Relaxed surfaces of Ge3S2Se (Pnma)

Miller indices refer to the conventional cell with roughly a = 8.5 Å, b = 3.7 Å, c = 17.0 Å. A slab's termination, or an adsorbate's site, needn't be the most stable one. Unless it was free, the lattice is the bulk crystal's, which may come from another functional.

A (111) slab (48 Ge, 32 S and 16 Se atoms), relaxed in r2SCAN+rVV10 with the first 34 atoms held:
96
Lattice="9.2351 0 0 1.4731 17.3278 0 0 0 27.2007" pbc="T T F"
S 8.337 2.522 11.428
Ge 8.15 14.351 11.648
Ge 7.912 5.645 11.86
Ge 5.61 11.619 12.027
Se 7.828 16.835 11.999
S 4.745 3.444 12.067
Se 2.474 9.254 12.214
Se 8.234 8.074 12.487
S 5.963 13.884 12.634
Se 2.88 0.493 12.702
Ge 5.098 5.709 12.674
Ge 2.796 11.683 12.841
Ge 2.558 2.977 13.054
S 2.371 14.806 13.273
Ge 5.97 8.328 13.583
Ge 2.089 17.167 13.618
Ge 8.979 2.606 13.781
S 2.983 6.027 13.849
S 9.844 11.737 13.931
S 8.626 4.931 14.087
S 6.252 10.641 14.168
Ge 9.491 14.062 14.237
Ge 3.265 8.34 14.435
Ge 8.619 16.829 14.4
S 6.864 1.862 14.745
Ge 6.677 13.691 14.964
Ge 6.439 4.985 15.177
Ge 4.137 10.959 15.343
Se 6.355 16.175 15.315
S 3.272 2.784 15.384
Se 1.001 8.594 15.531
Se 6.761 7.414 15.803
Ge 3.625 5.049 15.991
Se 2.88 17.16 16.019
Ge 8.721 9.775 6.903
S 6.011 7.216 7.332
S 3.598 12.939 7.381
Ge 2.78 4.07 7.478
S 9.101 11.936 7.513
S 2.305 6.249 7.659
Ge 3.113 15.074 7.653
Ge 1.056 0.922 7.91
Ge 6.328 9.275 8.046
S 0.633 3.199 8.27
Ge 9.426 6.254 8.584
Se 7.989 0.171 8.671
Ge 7.177 12.213 8.667
Ge 9.768 15.051 8.706
Se 4.035 9.849 8.841
S 6.279 3.992 8.858
Se 9.652 8.756 9.09
Se 4.434 1.036 9.308
Ge 6.568 6.205 9.346
S 7.581 14.569 9.279
Ge 4.385 12.289 9.456
Ge 4.223 3.444 9.641
S 3.836 15.419 9.976
Ge 2.287 0.52 10.211
Ge 7.522 8.973 10.295
Ge 1.239 3.311 10.552
S 4.399 6.617 10.603
S 2.09 12.379 10.651
S 0.867 5.619 10.896
S 7.735 11.263 10.897
Ge 1.812 14.649 10.962
Ge 8.62 0.205 11.133
Ge 4.711 8.92 11.105
S 4.494 13.225 15.869
Ge 1.243 10.961 16.088
Ge 1.072 2.323 16.299
S 10.17 14.138 16.502
Ge 9.873 16.457 16.918
Ge 4.472 7.681 16.961
Ge 7.287 1.82 17.157
S 1.62 5.337 17.202
S 8.437 11.041 17.258
S 7.008 4.177 17.469
S 4.719 10.014 17.487
Ge 7.99 13.404 17.645
Ge 6.89 16.242 17.803
Ge 1.779 7.764 17.878
S 5.287 1.213 17.982
Ge 4.847 4.589 18.227
Ge 2.581 10.687 18.328
Ge 5.169 13.164 18.276
S 1.779 2.081 18.582
Se 4.789 15.551 18.681
Se 5.106 6.741 19.138
Se 8.956 7.917 19.075
Ge 2.361 4.296 19.221
S 3.044 12.629 19.187
Se 10.557 16.559 19.296
Ge 8.785 1.678 19.386
Ge 9.322 10.28 19.391
S 8.625 13.582 19.809
Ge 8.182 15.794 20.013
